Relaxed surfaces of AgSiCuCdSe4 (I-4)

Miller indices refer to the conventional cell with roughly a = 5.9 Å, c = 10.9 Å. A slab's termination, or an adsorbate's site, needn't be the most stable one. Unless it was free, the lattice is the bulk crystal's, which may come from another functional.

A (101) slab (3 Ag, 3 Cd, 3 Cu, 12 Se and 3 Si atoms), relaxed in r2SCAN with the first 10 atoms held:
24
Lattice="5.9327 0 0 -2.9663 6.2027 0 0 0 29.3119" pbc="T T F"
Se 1.22 5.263 11.691
Ag 2.966 3.366 12.41
Se 1.428 1.369 13.311
Cu 0 5.758 13.713
Se -1.22 3.791 14.394
Si 0 1.947 15.015
Se 4.505 0.202 15.455
Cd 2.966 4.339 16.318
Se 1.22 2.426 16.902
Ag 2.966 0.528 17.621
Se 0.998 4.064 7.845
Ag 2.934 5.554 8.183
Cu 2.648 2.875 8.991
Se 1.875 0.553 9.183
Si 0.026 4.806 9.788
Se -1.394 3.061 10.3
Cd 0.032 0.946 11.147
Se -1.547 4.721 18.469
Cu 0.097 3.019 19.018
Se 4.795 0.992 19.494
Si 2.996 5.314 20.248
Se 1.479 3.711 20.812
Cd 2.632 1.375 20.899
Se -1.727 5.762 22.054

A (100) slab (4 Ag, 4 Cd, 4 Cu, 16 Se and 4 Si atoms), relaxed in r2SCAN:
32
Lattice="5.9327 0 0 0 10.8949 0 0 0 26.1544" pbc="T T F"
Se 2.036 1.597 7.181
Se 4.249 9.671 7.367
Cd 5.704 0.905 7.884
Si 2.936 0.146 8.661
Cu 5.629 8.866 9.041
Ag 2.986 5.285 9.816
Se 4.201 1.52 10.011
Se 1.647 9.645 9.971
Se 4.849 6.88 10.146
Se 1.007 3.908 10.302
Ag 5.905 0.162 11.469
Cu 2.894 2.992 11.497
Si 0.044 5.471 11.639
Cd 3.07 8.145 11.703
Se 4.413 4.281 12.86
Se 1.763 1.406 13.086
Se 1.204 6.854 13.068
Se 4.486 9.728 13.295
Si 2.923 0.024 14.515
Cd 5.829 2.697 14.451
Ag 2.994 5.609 14.685
Cu 0.072 8.44 14.657
Se 1.96 9.356 15.852
Se 4.05 1.433 16.008
Se 4.698 6.968 16.143
Se 1.319 4.197 16.183
Ag 5.913 10.733 16.338
Cu 3.27 3.418 17.114
Si 0.03 5.593 17.494
Cd 3.195 6.352 18.27
Se 4.65 4.224 18.788
Se 0.931 7.045 18.973

A (101) slab (6 Ag, 6 Cd, 6 Cu, 24 Se and 6 Si atoms), relaxed in r2SCAN with the first 22 atoms held:
48
Lattice="6.8755 0 0 -1.7564 10.7042 0 0 0 30.0308" pbc="T T F"
Se -0.095 1.981 11.691
Se 2.465 7.333 11.691
Ag 4.316 1.224 12.41
Ag 0 6.576 12.41
Se 3.179 3.473 13.311
Se -1.137 8.826 13.311
Cu 0.878 2.868 13.713
Cu 3.438 8.22 13.713
Se -0.37 4.817 14.394
Se 2.19 10.169 14.394
Si 4.316 4.512 15.015
Si 0 9.864 15.015
Se 0.798 1.201 15.455
Se 3.358 6.553 15.455
Cd 5.194 0.804 16.318
Cd 0.878 6.156 16.318
Se 4.221 3.205 16.902
Se -0.095 8.557 16.902
Ag 1.756 2.448 17.621
Ag 4.316 7.8 17.621
Se 0.619 4.697 18.522
Se 3.179 10.05 18.522
Se 5.588 2.701 7.972
Se 1.516 7.65 7.983
Ag 6.178 0.335 8.235
Se 2.061 3.654 9.009
Cu 3.67 1.905 9.127
Cu -0.381 7.087 9.142
Se 4.749 8.774 9.162
Si 2.487 8.555 9.723
Si -0.054 3.314 9.781
Se 1.575 10.632 10.326
Se 5.805 5.285 10.416
Cd 3.229 4.909 10.958
Cd -0.948 10.278 11.01
Cu 5.226 3.984 18.939
Cu 0.927 9.352 18.936
Se 3.853 5.954 19.549
Se 1.402 0.626 19.564
Si 6.062 0.487 20.198
Si 1.678 5.632 20.296
Se 0.569 7.648 20.635
Se 5.258 2.507 20.833
Cd 2.647 2.48 20.88
Cd 4.827 7.764 21.035
Ag 2.178 9.093 21.784
Se 1.619 4.456 22.176
Se 4.414 10.035 22.231

A (001) slab (3 Ag, 3 Cd, 3 Cu, 12 Se and 3 Si atoms), relaxed in r2SCAN with the first 10 atoms held:
24
Lattice="5.9327 0 0 0 5.9327 0 0 0 30.7423" pbc="T T F"
Cd 2.966 0 12.647
Cu 0 2.966 12.647
Se 4.713 1.428 14.049
Se 1.22 4.505 14.049
Si 0 0 15.371
Ag 2.966 2.966 15.371
Se 1.428 1.22 16.694
Se 4.505 4.713 16.694
Cu 2.966 0 18.095
Cd 0 2.966 18.095
Se 3.951 1.435 8.453
Cd 0 2.966 8.479
Se 1.982 4.498 8.453
Ag 0 0 9.752
Si 2.966 2.966 9.886
Se 1.499 1.768 11.18
Se 4.433 4.165 11.18
Se 4.213 1.54 19.442
Se 1.72 4.393 19.442
Si 2.966 2.966 20.803
Ag 0 0 21.003
Cu 0 2.966 22.139
Se 1.783 1.598 22.174
Se 4.15 4.335 22.174

A (110) slab (3 Ag, 3 Cd, 3 Cu, 12 Se and 3 Si atoms), relaxed in r2SCAN with the first 8 atoms held:
24
Lattice="6.8755 0 0 -1.7564 6.6474 0 0 0 25.2595" pbc="T T F"
Se 3.697 2.633 11.395
Cd 3.438 0 11.62
Cu -0.878 3.324 11.62
Se -0.798 5.724 11.845
Se 0.095 2.29 13.571
Si 0 0 13.718
Ag 2.56 3.324 13.718
Se 2.929 5.971 13.864
Se -0.641 5.976 6.808
Se 3.446 2.382 7.67
Cd 5.73 3.749 7.862
Cu 2.917 0.009 8.055
Ag -1.459 6.538 9.204
Se 2.767 5.614 9.438
Si 2.531 3.31 9.507
Se 0.369 2.569 9.719
Se -0.663 5.848 15.596
Cd 5.764 3.22 15.739
Cu 1.739 5.991 16.002
Se 3.347 2.25 16.1
Si 2.095 3.812 17.136
Ag 6.569 0.528 17.353
Se 0.237 2.966 18.089
Se 2.742 5.694 18.144
